Relaxed point defects in RuPAs (P21/c)

Each is one defect in a periodic cell, named by the atoms that it adds and removes. Nearby atoms may have rearranged, and its site needn't be the most stable one. Unless it was free, the lattice is the bulk crystal's, which may come from another functional.

Ru in place of one As atom (As23P24Ru25, charge +2, atomic moments summing to 1 μB), loosely relaxed in r2SCAN:
72
Lattice="-9.2312 0 5.1154 0.3278 6.0513 -10.291 0.3278 -6.0513 -10.291" pbc="T T T"
Ru -3.321 -0.016 -16.726
As -0.956 -0.75 -16.355
P -0.975 2.216 -14.692
As -4.093 0.756 -14.533
Ru -7.772 -0.027 -14.181
Ru -1.74 0.037 -14.165
As -2.553 -2.26 -13.788
P -5.633 -0.83 -13.678
P 0.39 -0.805 -13.681
P -8.642 0.819 -12.102
P -2.596 0.815 -12.066
As 0.315 -3.826 -11.98
As -5.707 2.263 -11.963
As 0.339 2.275 -11.974
Ru -3.372 -3.061 -11.593
Ru -6.504 -0.039 -11.582
Ru -3.349 2.987 -11.599
Ru -0.439 -0.038 -11.537
As -4.149 -0.76 -11.205
P -7.259 -2.204 -11.124
P -1.246 -2.209 -11.112
P -1.218 3.836 -11.12
P -4.18 -3.833 -9.466
P -4.192 2.217 -9.494
As -1.238 -5.296 -9.381
As -7.297 0.766 -9.414
As -1.281 0.784 -9.39
Ru -8.09 -2.981 -9.005
Ru -1.998 -2.972 -8.982
Ru -4.942 0.036 -9.015
Ru -8.086 3.058 -9.037
Ru -2.039 3.069 -9.007
As -5.747 3.795 -8.661
As -5.747 -2.261 -8.61
P -2.789 -0.804 -8.517
P -2.801 5.25 -8.531
P -5.8 -5.238 -6.913
P -5.735 0.859 -6.943
As -2.872 -3.776 -6.838
As -2.845 2.278 -6.817
Ru -0.484 -3.052 -6.521
Ru -6.537 2.987 -6.462
Ru -6.62 -3.029 -6.364
Ru -3.636 -0.024 -6.431
Ru -0.497 2.998 -6.427
As -1.279 -0.776 -6.095
As -7.309 -0.678 -6.115
As -7.341 5.269 -6.081
P -4.409 -2.193 -5.955
P -4.396 3.849 -5.968
P -7.354 2.21 -4.355
P -7.277 -3.979 -4.292
Ru -8.781 -2.294 -4.301
As -4.432 0.762 -4.25
P -1.333 2.205 -4.338
Ru -5.208 -2.995 -3.853
Ru -8.139 0.006 -3.868
Ru -2.078 0.031 -3.875
Ru -5.217 3.054 -3.868
As -2.858 -2.275 -3.507
As -8.924 3.747 -3.506
P -5.959 -0.81 -3.358
P 0.061 -0.818 -3.394
P -8.97 0.836 -1.763
P -2.939 0.797 -1.775
As -6.03 2.272 -1.673
Ru -6.828 -0.03 -1.308
Ru -0.784 -0.045 -1.275
P -7.612 -2.206 -0.899
As -4.471 -0.768 -0.907
As -7.629 0.766 0.888
Ru -5.278 0.042 1.273

Ru in place of one As atom (As23P24Ru25, charge +4, atomic moments summing to 0.9 μB), loosely relaxed in r2SCAN:
72
Lattice="-9.2312 0 5.1154 0.3278 6.0513 -10.291 0.3278 -6.0513 -10.291" pbc="T T T"
Ru -3.325 -0.019 -16.728
As -0.971 -0.767 -16.344
P -0.977 2.215 -14.71
As -4.09 0.752 -14.53
Ru -7.774 -0.011 -14.166
Ru -1.736 0.03 -14.152
As -2.559 -2.271 -13.8
P -5.634 -0.833 -13.67
P 0.395 -0.794 -13.682
P -8.636 0.774 -12.068
P -2.603 0.824 -12.061
As 0.337 -3.85 -11.995
As -5.698 2.263 -11.953
As 0.335 2.286 -11.979
Ru -3.348 -3.066 -11.582
Ru -6.5 -0.047 -11.577
Ru -3.347 2.993 -11.598
Ru -0.446 -0.016 -11.534
As -4.143 -0.759 -11.202
P -7.261 -2.205 -11.123
P -1.271 -2.145 -11.081
P -1.215 3.841 -11.123
P -4.175 -3.836 -9.455
P -4.189 2.221 -9.492
As -1.244 -5.288 -9.381
As -7.293 0.773 -9.413
As -1.276 0.789 -9.385
Ru -8.092 3.063 -9.052
Ru -8.095 -2.976 -8.994
Ru -2.004 -2.95 -8.97
Ru -4.943 0.039 -9.013
Ru -2.036 3.075 -9.007
As -5.747 3.799 -8.66
As -5.749 -2.255 -8.611
P -2.801 -0.79 -8.512
P -2.804 5.253 -8.529
P -5.806 -5.242 -6.912
P -5.729 0.868 -6.946
As -2.881 -3.782 -6.832
As -2.847 2.279 -6.816
Ru -0.481 -3.078 -6.569
Ru -6.541 2.989 -6.46
Ru -6.632 -3.025 -6.358
Ru -3.642 -0.026 -6.431
Ru -0.497 2.993 -6.426
As -1.28 -0.778 -6.099
As -7.308 -0.667 -6.132
As -7.345 5.268 -6.077
P -4.403 3.852 -5.97
P -4.411 -2.189 -5.95
P -7.352 2.21 -4.367
P -7.252 -3.998 -4.3
Ru -8.765 -2.31 -4.344
As -4.429 0.764 -4.252
P -1.337 2.202 -4.348
Ru -5.216 -2.993 -3.854
Ru -8.127 -0.045 -3.86
Ru -2.075 0.027 -3.876
Ru -5.216 3.053 -3.866
As -2.862 -2.283 -3.509
As -8.922 3.74 -3.504
P -5.938 -0.806 -3.354
P 0.06 -0.816 -3.397
P -8.976 0.83 -1.762
P -2.94 0.792 -1.776
As -6.019 2.283 -1.668
Ru -6.843 -0.031 -1.327
Ru -0.785 -0.036 -1.273
P -7.608 -2.217 -0.893
As -4.474 -0.768 -0.907
As -7.631 0.767 0.882
Ru -5.284 0.049 1.268

Ru in place of one As atom (As23P24Ru25, charge -2, atomic moments summing to 1 μB), loosely relaxed in r2SCAN:
72
Lattice="-9.2312 0 5.1154 0.3278 6.0513 -10.291 0.3278 -6.0513 -10.291" pbc="T T T"
Ru -3.314 -0.045 -16.731
As -0.959 -0.762 -16.345
As -4.097 0.767 -14.55
P -0.995 2.213 -14.635
Ru -7.805 0.018 -14.19
Ru -1.756 0.025 -14.156
As -2.519 -2.264 -13.734
P -5.65 -0.806 -13.703
P 0.393 -0.812 -13.677
P -8.655 0.826 -12.084
P -2.584 0.807 -12.058
As 0.359 -3.79 -11.97
As -5.708 2.267 -12.012
As 0.347 2.274 -11.974
Ru -3.386 -3.068 -11.623
Ru -6.494 -0.024 -11.603
Ru -0.419 -0.02 -11.565
Ru -3.351 2.989 -11.594
As -4.135 -0.771 -11.21
P -7.25 -2.21 -11.141
P -1.209 3.841 -11.121
P -1.029 -2.236 -10.907
P -4.207 -3.838 -9.512
P -4.199 2.218 -9.501
As -1.274 -5.29 -9.385
As -7.297 0.771 -9.421
As -1.263 0.751 -9.397
Ru -8.081 -2.988 -9.05
Ru -2.135 -3.03 -8.952
Ru -4.953 0.04 -9.035
Ru -8.08 3.062 -9.022
Ru -2.046 3.057 -9.01
As -5.729 -2.27 -8.661
As -5.752 3.789 -8.673
P -2.803 -0.83 -8.531
P -2.811 5.228 -8.545
P -5.78 -5.239 -6.943
P -5.769 0.83 -6.936
As -2.864 -3.782 -6.806
As -2.841 2.267 -6.826
Ru -6.528 -3.064 -6.499
Ru -6.537 2.997 -6.468
Ru -0.538 -3.072 -6.39
Ru -3.63 -0.018 -6.448
Ru -0.499 2.993 -6.446
As -1.287 -0.771 -6.08
As -7.308 -0.748 -6.086
As -7.332 5.29 -6.084
P -4.392 -2.217 -5.985
P -4.384 3.838 -5.976
P -7.369 -3.854 -4.376
P -7.358 2.237 -4.356
As -4.428 0.775 -4.266
P -1.327 2.22 -4.327
Ru -5.188 -2.985 -3.865
Ru -2.087 0.038 -3.872
Ru -8.1 0.079 -3.91
Ru -5.214 3.075 -3.889
Ru -8.828 -2.354 -3.774
As -2.87 -2.267 -3.498
As -8.926 3.783 -3.515
P -5.975 -0.803 -3.413
P 0.059 -0.812 -3.398
P -8.971 0.817 -1.8
P -2.929 0.823 -1.778
As -6.012 2.271 -1.685
Ru -6.823 -0.027 -1.327
Ru -0.779 -0.024 -1.284
P -7.647 -2.213 -0.993
As -4.476 -0.763 -0.931
As -7.628 0.761 0.859
Ru -5.289 0.019 1.25

Ru in place of one P atom (As24P23Ru25, charge +1, atomic moments summing to 1.9 μB), loosely relaxed in r2SCAN:
72
Lattice="-9.2312 0 5.1154 0.3278 6.0513 -10.291 0.3278 -6.0513 -10.291" pbc="T T T"
Ru -3.295 -0.05 -16.737
As -0.96 -0.781 -16.339
As -4.107 0.752 -14.565
P -0.996 2.214 -14.621
Ru -7.803 0.002 -14.177
Ru -1.753 0.033 -14.159
As -2.534 -2.266 -13.778
P -5.634 -0.834 -13.687
P 0.399 -0.818 -13.681
P -8.653 0.794 -12.054
P -2.592 0.809 -12.066
As -5.739 2.272 -12.041
As 0.35 2.262 -11.974
Ru -3.342 -3.058 -11.597
Ru -6.502 -0.041 -11.61
Ru -0.43 -0.038 -11.58
Ru -3.359 2.984 -11.597
As -4.137 -0.761 -11.215
P -7.253 -2.217 -11.127
P -1.215 -2.198 -11.11
P -1.211 3.832 -11.13
P -4.195 -3.835 -9.494
P -4.188 2.215 -9.508
As -1.281 -5.304 -9.4
As -7.29 0.766 -9.418
As -1.253 0.771 -9.408
Ru -8.074 -2.99 -9.033
Ru -2.064 -2.986 -9.01
Ru -4.945 0.039 -9.039
Ru -8.07 3.064 -9.036
Ru -2.035 3.059 -9.02
As -5.73 -2.251 -8.657
As -5.728 3.789 -8.656
As 0.225 -2.167 -8.584
P -2.803 -0.806 -8.555
P -2.799 5.223 -8.542
P -5.752 -5.248 -6.919
P -5.767 0.815 -6.932
As -2.825 -3.805 -6.822
As -2.837 2.26 -6.838
As -8.829 -3.779 -6.736
Ru -6.455 -3.058 -6.453
Ru -3.612 -0.031 -6.453
Ru -6.53 2.988 -6.464
Ru -0.502 -3.062 -6.422
Ru -0.499 2.986 -6.432
As -7.302 -0.748 -6.075
As -7.317 5.271 -6.096
P -4.33 -2.209 -6.005
As -1.274 -0.756 -6.042
P -4.384 3.827 -5.989
P -7.36 2.225 -4.36
Ru -7.574 -3.804 -4.333
As -4.423 0.763 -4.268
P -1.313 2.209 -4.32
Ru -5.232 -2.998 -3.906
Ru -2.079 0.04 -3.865
Ru -8.135 0.077 -3.894
Ru -5.21 3.056 -3.876
As -2.881 -2.256 -3.501
As -8.93 3.749 -3.499
P -5.973 -0.799 -3.415
P 0.077 -0.806 -3.39
P -8.96 0.819 -1.782
P -2.915 0.811 -1.772
As -6.02 2.265 -1.688
Ru -6.808 -0.034 -1.318
Ru -0.762 -0.042 -1.275
As -4.462 -0.765 -0.922
P -7.582 -2.2 -0.846
As -7.613 0.768 0.875
Ru -5.27 0.034 1.258

Ru in place of one P atom (As24P23Ru25, charge +3), loosely relaxed in r2SCAN:
72
Lattice="-9.2312 0 5.1154 0.3278 6.0513 -10.291 0.3278 -6.0513 -10.291" pbc="T T T"
Ru -3.287 -0.053 -16.741
As -0.956 -0.785 -16.341
As -4.086 0.745 -14.573
P -0.993 2.214 -14.62
Ru -1.754 0.034 -14.16
Ru -7.765 0.083 -14.208
As -2.534 -2.265 -13.78
P -5.642 -0.84 -13.676
P 0.399 -0.82 -13.676
P -2.588 0.809 -12.067
P -8.652 0.79 -12.041
As -5.733 2.268 -12.007
As 0.347 2.26 -11.972
As 0.373 -3.787 -11.877
Ru -3.344 -3.058 -11.599
Ru -6.508 -0.042 -11.612
Ru -0.43 -0.045 -11.575
Ru -3.36 2.984 -11.611
As -4.137 -0.762 -11.217
P -7.253 -2.215 -11.127
P -1.229 -2.194 -11.118
P -1.212 3.832 -11.127
P -4.195 -3.841 -9.5
P -4.18 2.213 -9.504
As -1.292 -5.303 -9.413
As -7.294 0.763 -9.412
As -1.255 0.773 -9.408
Ru -8.066 -2.989 -9.01
Ru -2.063 -2.987 -9.009
Ru -4.949 0.034 -9.042
Ru -8.072 3.063 -9.035
Ru -2.031 3.058 -9.023
As -5.725 3.783 -8.656
As -5.722 -2.256 -8.647
As 0.178 -2.142 -8.572
P -2.805 -0.804 -8.556
P -2.793 5.217 -8.542
P -5.727 -5.25 -6.936
P -5.762 0.808 -6.936
As -2.817 -3.817 -6.827
As -2.831 2.254 -6.84
Ru -3.614 -0.04 -6.451
Ru -6.53 2.984 -6.46
Ru -6.479 -3.097 -6.41
Ru -0.492 -3.063 -6.435
Ru -0.491 2.989 -6.433
As -7.311 -0.74 -6.083
As -7.327 5.262 -6.093
P -4.321 -2.218 -6.007
As -1.27 -0.749 -6.04
P -4.378 3.819 -5.994
P -7.368 2.233 -4.359
Ru -7.556 -3.746 -4.314
As -4.421 0.759 -4.267
P -1.309 2.211 -4.329
Ru -5.267 -3.023 -3.924
Ru -2.077 0.047 -3.867
Ru -8.134 0.065 -3.896
Ru -5.217 3.06 -3.88
As -2.879 -2.255 -3.501
As -8.931 3.769 -3.501
P -5.967 -0.792 -3.401
P 0.077 -0.808 -3.392
P -8.956 0.825 -1.783
P -2.922 0.808 -1.776
As -6.021 2.265 -1.687
Ru -6.813 -0.041 -1.319
Ru -0.766 -0.043 -1.275
As -4.459 -0.767 -0.923
P -7.578 -2.197 -0.831
As -7.612 0.767 0.875
Ru -5.268 0.031 1.26

Ru in place of one P atom (As24P23Ru25, charge +5), loosely relaxed in r2SCAN:
72
Lattice="-9.2312 0 5.1154 0.3278 6.0513 -10.291 0.3278 -6.0513 -10.291" pbc="T T T"
Ru -3.289 -0.037 -16.742
As -0.993 -0.809 -16.325
P -0.983 2.214 -14.653
As -4.107 0.728 -14.569
Ru -7.838 0.033 -14.22
Ru -1.771 0.045 -14.165
As -2.54 -2.263 -13.76
P -5.655 -0.85 -13.691
P 0.388 -0.827 -13.685
P -2.582 0.815 -12.06
P -8.666 0.721 -12.036
As 0.358 2.247 -11.968
As -5.683 2.293 -11.975
Ru -3.361 -3.061 -11.58
Ru -6.508 -0.059 -11.646
Ru -0.414 -0.054 -11.585
Ru -3.334 2.982 -11.592
As -4.134 -0.765 -11.201
P -7.24 -2.232 -11.109
P -1.209 -2.234 -11.135
P -1.211 3.817 -11.123
P -4.209 -3.829 -9.463
P -4.174 2.213 -9.475
As -1.315 -5.299 -9.436
As -7.303 0.752 -9.424
As -1.277 0.785 -9.418
Ru -8.08 3.048 -9.051
Ru -8.067 -2.989 -9.004
Ru -2.078 -2.989 -9.014
Ru -4.971 0.039 -9.019
Ru -2.043 3.062 -9.013
As 0.113 -2.027 -8.679
As -5.767 -2.262 -8.555
P -2.816 -0.806 -8.558
As -5.724 3.785 -8.637
P -2.807 5.227 -8.545
P -5.769 -5.267 -6.914
P -5.739 0.809 -6.928
As -2.8 -3.82 -6.84
As -2.822 2.257 -6.826
As -8.827 -3.792 -6.75
Ru -0.39 -3.097 -6.552
Ru -6.528 2.964 -6.45
Ru -3.594 -0.041 -6.447
Ru -0.486 2.993 -6.411
Ru -6.502 -3.117 -6.188
As -1.249 -0.754 -6.057
As -7.325 -0.713 -6.072
As -7.336 5.254 -6.099
P -4.293 -2.206 -5.962
P -4.373 3.821 -5.985
As -4.411 0.769 -4.272
P -1.31 2.21 -4.292
P -7.359 2.253 -4.345
Ru -5.254 -2.977 -3.958
Ru -2.08 0.032 -3.862
Ru -8.162 0.12 -3.877
Ru -5.215 3.069 -3.877
Ru -7.581 -3.807 -3.613
As -2.869 -2.258 -3.517
As -8.948 3.76 -3.488
P 0.071 -0.821 -3.393
P -5.975 -0.748 -3.393
P -8.945 0.847 -1.764
P -2.915 0.813 -1.765
As -6.01 2.264 -1.674
Ru -0.743 -0.05 -1.263
Ru -6.795 -0.034 -1.311
As -4.453 -0.763 -0.9
P -7.547 -2.175 -0.798
As -7.629 0.772 0.883
Ru -5.295 0.044 1.286

Ru in place of one P atom (As24P23Ru25, charge -1), loosely relaxed in r2SCAN:
72
Lattice="-9.2312 0 5.1154 0.3278 6.0513 -10.291 0.3278 -6.0513 -10.291" pbc="T T T"
Ru -3.297 -0.054 -16.716
As -0.963 -0.783 -16.319
P -1.003 2.217 -14.603
As -4.118 0.769 -14.549
Ru -7.831 -0.02 -14.155
Ru -1.756 0.029 -14.137
As -2.538 -2.269 -13.757
P -5.642 -0.827 -13.677
P 0.397 -0.82 -13.675
As -5.768 2.279 -12.09
P -8.659 0.797 -12.039
P -2.594 0.804 -12.046
As 0.351 2.256 -11.959
Ru -3.364 -3.057 -11.585
Ru -6.507 -0.041 -11.597
Ru -0.426 -0.047 -11.566
Ru -3.359 2.978 -11.57
As -4.147 -0.763 -11.197
P -7.252 -2.22 -11.098
P -1.222 -2.209 -11.085
P -1.213 3.828 -11.117
P -4.217 -3.823 -9.473
P -4.198 2.217 -9.503
As -1.294 -5.304 -9.38
As -7.29 0.77 -9.408
As -1.251 0.762 -9.393
Ru -8.081 -2.985 -9.06
Ru -2.096 -2.984 -9.006
Ru -4.951 0.052 -9.024
Ru -8.068 3.065 -9.016
Ru -2.039 3.055 -9.005
As -5.754 -2.253 -8.635
As 0.256 -2.216 -8.588
As -5.733 3.789 -8.643
P -2.813 -0.81 -8.542
P -2.809 5.219 -8.524
P -5.746 -5.232 -6.893
P -5.762 0.823 -6.916
As -2.823 -3.796 -6.809
As -2.837 2.263 -6.819
As -8.794 -3.764 -6.602
Ru -0.504 -3.064 -6.381
Ru -6.379 -3.03 -6.438
Ru -3.602 -0.021 -6.437
Ru -6.532 2.993 -6.447
Ru -0.507 2.981 -6.422
As -7.282 -0.753 -6.055
As -7.318 5.284 -6.08
P -4.311 -2.21 -5.976
As -1.275 -0.761 -6.024
P -4.386 3.83 -5.97
Ru -7.631 -3.836 -4.367
As -4.422 0.77 -4.253
P -7.364 2.213 -4.343
P -1.311 2.214 -4.285
Ru -5.167 -2.966 -3.879
Ru -8.133 0.062 -3.879
Ru -5.217 3.061 -3.866
Ru -2.076 0.045 -3.844
As -2.871 -2.249 -3.474
As -8.931 3.742 -3.482
P -5.963 -0.811 -3.404
P 0.075 -0.802 -3.37
P -8.962 0.813 -1.769
P -2.917 0.812 -1.753
As -6.029 2.264 -1.676
Ru -6.81 -0.036 -1.303
Ru -0.766 -0.048 -1.25
As -4.466 -0.768 -0.902
P -7.589 -2.208 -0.845
As -7.616 0.775 0.889
Ru -5.278 0.033 1.275

Ru in place of one P atom (As24P23Ru25, charge +2, atomic moments summing to 1 μB), loosely relaxed in r2SCAN:
72
Lattice="-9.2312 0 5.1154 0.3278 6.0513 -10.291 0.3278 -6.0513 -10.291" pbc="T T T"
Ru -3.293 -0.049 -16.737
As -0.957 -0.777 -16.342
As -4.095 0.755 -14.576
P -1.002 2.218 -14.616
Ru -7.767 0.041 -14.174
Ru -1.757 0.035 -14.159
As -2.53 -2.264 -13.78
P -5.639 -0.846 -13.674
P 0.398 -0.816 -13.677
P -2.59 0.812 -12.067
P -8.647 0.803 -12.041
As -5.74 2.273 -12.018
As 0.346 2.262 -11.971
Ru -3.336 -3.058 -11.599
Ru -6.504 -0.04 -11.605
Ru -0.432 -0.039 -11.575
Ru -3.362 2.987 -11.602
As -4.133 -0.76 -11.216
P -7.254 -2.214 -11.127
P -1.219 -2.19 -11.109
P -1.211 3.831 -11.127
P -4.184 -3.84 -9.499
P -4.185 2.215 -9.504
As -1.282 -5.311 -9.401
As -7.291 0.765 -9.408
As -1.253 0.772 -9.407
Ru -8.071 -2.988 -9.02
Ru -2.051 -2.989 -9.009
Ru -4.94 0.034 -9.041
Ru -8.073 3.065 -9.032
Ru -2.034 3.058 -9.017
As -5.712 -2.252 -8.661
As -5.727 3.789 -8.656
As 0.228 -2.166 -8.56
P -2.798 -0.809 -8.553
P -2.798 5.218 -8.541
P -5.756 -5.255 -6.926
P -5.766 0.81 -6.933
As -8.849 -3.783 -6.766
As -2.82 -3.809 -6.825
As -2.838 2.256 -6.838
Ru -6.467 -3.069 -6.461
Ru -6.531 2.983 -6.461
Ru -0.502 -3.056 -6.416
Ru -3.614 -0.037 -6.45
Ru -0.496 2.99 -6.431
As -7.307 -0.748 -6.08
As -7.317 5.264 -6.103
P -4.332 -2.215 -6.015
As -1.274 -0.751 -6.038
P -4.383 3.824 -5.993
Ru -7.594 -3.796 -4.383
P -7.361 2.228 -4.36
As -4.425 0.757 -4.266
P -1.31 2.211 -4.33
Ru -5.275 -3.018 -3.917
Ru -2.079 0.046 -3.864
Ru -8.134 0.073 -3.892
Ru -5.208 3.056 -3.876
As -2.895 -2.255 -3.499
As -8.932 3.755 -3.5
P -5.978 -0.798 -3.409
P 0.078 -0.805 -3.391
P -8.959 0.822 -1.781
P -2.916 0.808 -1.772
As -6.015 2.267 -1.685
Ru -6.81 -0.032 -1.316
Ru -0.76 -0.044 -1.272
As -4.461 -0.765 -0.923
P -7.582 -2.195 -0.838
As -7.61 0.769 0.876
Ru -5.265 0.033 1.255

Ru in place of one P atom (As24P23Ru25, charge +4, atomic moments summing to 1 μB), loosely relaxed in r2SCAN:
72
Lattice="-9.2312 0 5.1154 0.3278 6.0513 -10.291 0.3278 -6.0513 -10.291" pbc="T T T"
Ru -3.286 -0.048 -16.744
As -0.957 -0.782 -16.339
As -4.085 0.757 -14.582
P -0.993 2.216 -14.624
Ru -7.744 0.038 -14.218
Ru -1.765 0.033 -14.16
As -2.531 -2.268 -13.78
P -5.651 -0.865 -13.663
P 0.4 -0.817 -13.683
P -2.588 0.81 -12.065
P -8.64 0.778 -12.037
As -5.728 2.269 -12.007
As 0.347 2.264 -11.978
As 0.371 -3.785 -11.889
Ru -3.34 -3.06 -11.595
Ru -6.501 -0.042 -11.612
Ru -0.427 -0.04 -11.58
Ru -3.358 2.981 -11.611
As -4.131 -0.765 -11.209
P -7.246 -2.216 -11.123
P -1.221 -2.189 -11.131
P -1.216 3.834 -11.136
P -4.186 -3.836 -9.494
P -4.183 2.208 -9.506
As -1.286 -5.322 -9.418
As -7.292 0.762 -9.411
As -1.259 0.784 -9.42
Ru -8.068 -2.991 -9.016
Ru -2.026 -2.989 -9.021
Ru -4.947 0.03 -9.035
Ru -8.073 3.063 -9.038
Ru -2.031 3.07 -9.028
As -5.723 3.782 -8.664
As -5.726 -2.26 -8.632
P -2.804 -0.803 -8.554
As 0.162 -2.066 -8.546
P -2.801 5.22 -8.542
P -5.715 -5.233 -6.945
P -5.756 0.805 -6.932
As -2.808 -3.813 -6.835
As -2.829 2.255 -6.841
Ru -3.608 -0.043 -6.452
Ru -6.526 2.987 -6.467
Ru -6.49 -3.108 -6.387
Ru -0.477 -3.068 -6.448
Ru -0.488 2.992 -6.429
As -7.314 -0.735 -6.082
As -7.34 5.245 -6.093
P -4.327 -2.224 -6.004
As -1.269 -0.747 -6.032
P -4.377 3.82 -5.994
P -7.35 2.234 -4.368
Ru -7.631 -3.746 -4.292
As -4.42 0.753 -4.267
P -1.312 2.207 -4.326
Ru -5.302 -3.028 -3.932
Ru -2.084 0.041 -3.865
Ru -8.145 0.08 -3.89
Ru -5.213 3.06 -3.88
As -2.894 -2.258 -3.505
As -8.931 3.743 -3.5
P -5.972 -0.786 -3.399
P 0.075 -0.81 -3.395
P -8.95 0.836 -1.774
P -2.923 0.808 -1.776
As -6.013 2.266 -1.681
Ru -6.81 -0.036 -1.32
Ru -0.765 -0.042 -1.276
As -4.458 -0.765 -0.925
P -7.564 -2.197 -0.826
As -7.617 0.767 0.872
Ru -5.27 0.032 1.263

Ru in place of one P atom (As24P23Ru25, charge -2, atomic moments summing to 0.9 μB), loosely relaxed in r2SCAN:
72
Lattice="-9.2312 0 5.1154 0.3278 6.0513 -10.291 0.3278 -6.0513 -10.291" pbc="T T T"
Ru -3.291 -0.054 -16.721
As -0.958 -0.78 -16.316
As -4.112 0.778 -14.556
P -1.004 2.218 -14.597
Ru -7.843 -0.047 -14.144
Ru -1.758 0.028 -14.135
As -2.54 -2.266 -13.756
P -5.651 -0.817 -13.686
P 0.396 -0.825 -13.674
As -5.796 2.269 -12.139
P -8.651 0.796 -12.047
P -2.593 0.806 -12.044
As 0.355 2.25 -11.954
Ru -3.37 -3.06 -11.589
Ru -0.424 -0.052 -11.565
Ru -6.5 -0.046 -11.596
Ru -3.348 2.977 -11.554
As -4.149 -0.762 -11.198
P -7.249 -2.227 -11.097
P -1.219 -2.225 -11.093
P -1.21 3.82 -11.109
P -4.218 -3.824 -9.48
P -4.208 2.219 -9.505
As -1.278 -5.301 -9.381
As -7.294 0.766 -9.412
As -1.254 0.761 -9.393
Ru -8.089 -2.99 -9.061
Ru -2.099 -2.986 -9.018
Ru -4.957 0.053 -9.023
Ru -2.044 3.05 -8.998
Ru -8.067 3.062 -9.008
As -5.752 -2.255 -8.651
As 0.242 -2.19 -8.57
As -5.735 3.79 -8.641
P -2.818 -0.812 -8.545
P -2.806 5.222 -8.528
P -5.745 -5.222 -6.892
P -5.762 0.825 -6.914
As -2.823 -3.793 -6.814
As -2.837 2.261 -6.813
As -8.8 -3.783 -6.596
Ru -6.389 -3.019 -6.48
Ru -0.501 -3.065 -6.364
Ru -3.6 -0.021 -6.438
Ru -6.529 2.995 -6.443
Ru -0.506 2.978 -6.416
As -7.286 -0.757 -6.057
As -7.317 5.295 -6.068
P -4.323 -2.219 -5.98
As -1.277 -0.764 -6.014
P -4.382 3.831 -5.967
Ru -7.623 -3.762 -4.354
As -4.423 0.772 -4.255
P -7.366 2.22 -4.343
P -1.316 2.215 -4.284
Ru -5.104 -2.948 -3.889
Ru -8.137 0.068 -3.876
Ru -5.218 3.065 -3.867
Ru -2.081 0.047 -3.84
As -2.857 -2.253 -3.451
As -8.935 3.751 -3.481
P -5.955 -0.815 -3.407
P 0.072 -0.808 -3.365
P -8.961 0.812 -1.764
P -2.917 0.809 -1.749
As -6.029 2.257 -1.679
Ru -0.77 -0.057 -1.257
Ru -6.806 -0.044 -1.304
As -4.465 -0.775 -0.9
P -7.584 -2.222 -0.843
As -7.619 0.77 0.89
Ru -5.282 0.032 1.275

As in place of one Ru atom (As25P24Ru23, charge +1), loosely relaxed in r2SCAN:
72
Lattice="-9.2312 0 5.1154 0.3278 6.0513 -10.291 0.3278 -6.0513 -10.291" pbc="T T T"
P 0.444 0.839 -16.979
Ru -3.318 -0.043 -16.727
As -1.015 -0.81 -16.325
As -4.054 0.803 -14.558
P -1.006 2.231 -14.589
Ru -1.74 0.039 -14.138
As -7.541 -0.018 -14.049
As -2.505 -2.287 -13.768
P 0.411 -0.799 -13.694
P -5.255 -0.846 -13.467
P -2.579 0.812 -12.06
As 0.316 -3.812 -11.997
As -5.74 2.28 -12.002
As 0.343 2.261 -11.974
Ru -6.654 0.004 -11.728
Ru -3.359 -3.092 -11.584
Ru -0.435 -0.035 -11.58
Ru -3.385 2.976 -11.59
As -4.141 -0.773 -11.283
P -7.281 -2.206 -11.169
P -1.225 3.854 -11.156
P -1.206 -2.219 -11.132
P -4.176 -3.845 -9.48
P -4.19 2.2 -9.489
As -1.207 -5.304 -9.39
As -7.291 0.774 -9.446
As -1.254 0.755 -9.414
Ru -8.062 -2.985 -9.055
Ru -2.001 -2.993 -9.01
Ru -4.938 0.039 -9.007
Ru -8.073 3.081 -9.04
Ru -2.022 3.066 -9.022
As -5.733 -2.252 -8.646
P -2.801 -0.816 -8.561
As -5.724 3.786 -8.639
P -2.776 5.25 -8.536
P -5.788 0.809 -6.951
P -5.802 -5.264 -6.903
As -2.868 -3.789 -6.84
As -2.86 2.257 -6.848
Ru -3.639 -0.039 -6.465
Ru -6.572 -3.079 -6.443
Ru -0.546 -3.046 -6.415
Ru -6.549 2.986 -6.438
Ru -0.513 2.976 -6.443
As -7.333 -0.762 -6.09
As -1.303 -0.753 -6.055
As -7.396 5.286 -6.132
P -4.4 -2.208 -6.004
P -4.395 3.828 -5.987
P -7.344 -3.671 -4.346
As -4.425 0.756 -4.278
P -7.329 2.179 -4.348
P -1.316 2.19 -4.342
Ru -5.201 -2.973 -3.884
Ru -8.119 0.035 -3.888
Ru -2.109 0.038 -3.904
Ru -5.168 3.026 -3.869
As -8.943 -2.238 -3.488
As -2.876 -2.241 -3.475
As -8.916 3.639 -3.509
P -5.967 -0.795 -3.405
P 0.067 -0.798 -3.405
P -8.973 0.797 -1.793
P -2.956 0.796 -1.773
As -6.028 2.259 -1.69
Ru -0.844 -0.047 -1.408
Ru -6.827 -0.03 -1.307
As -4.486 -0.773 -0.915
P -7.6 -2.192 -0.848
As -7.613 0.77 0.871
Ru -5.268 0.035 1.267
